Relaxed crystal structures

MgCdIn2I6 (P21/m), relaxed in r2SCAN+rVV10:
{"group": "P2_1/m", "cell": {"a": 10.223, "b": 4.315, "c": 16.157, "beta": 90.39}, "sites": [["In", "2e", 0.4805, 0.25, 0.8273], ["In", "2e", 0.9756, 0.25, 0.6736], ["Mg", "2e", 0.1638, 0.25, 0.0526], ["Cd", "2e", 0.6646, 0.25, 0.4433], ["I", "2e", 0.2795, 0.25, 0.2126], ["I", "2e", 0.7848, 0.25, 0.2814], ["I", "2e", 0.1634, 0.25, 0.4904], ["I", "2e", 0.6691, 0.25, 0.0083], ["I", "2e", 0.019, 0.25, 0.8952], ["I", "2e", 0.5248, 0.25, 0.609]]}
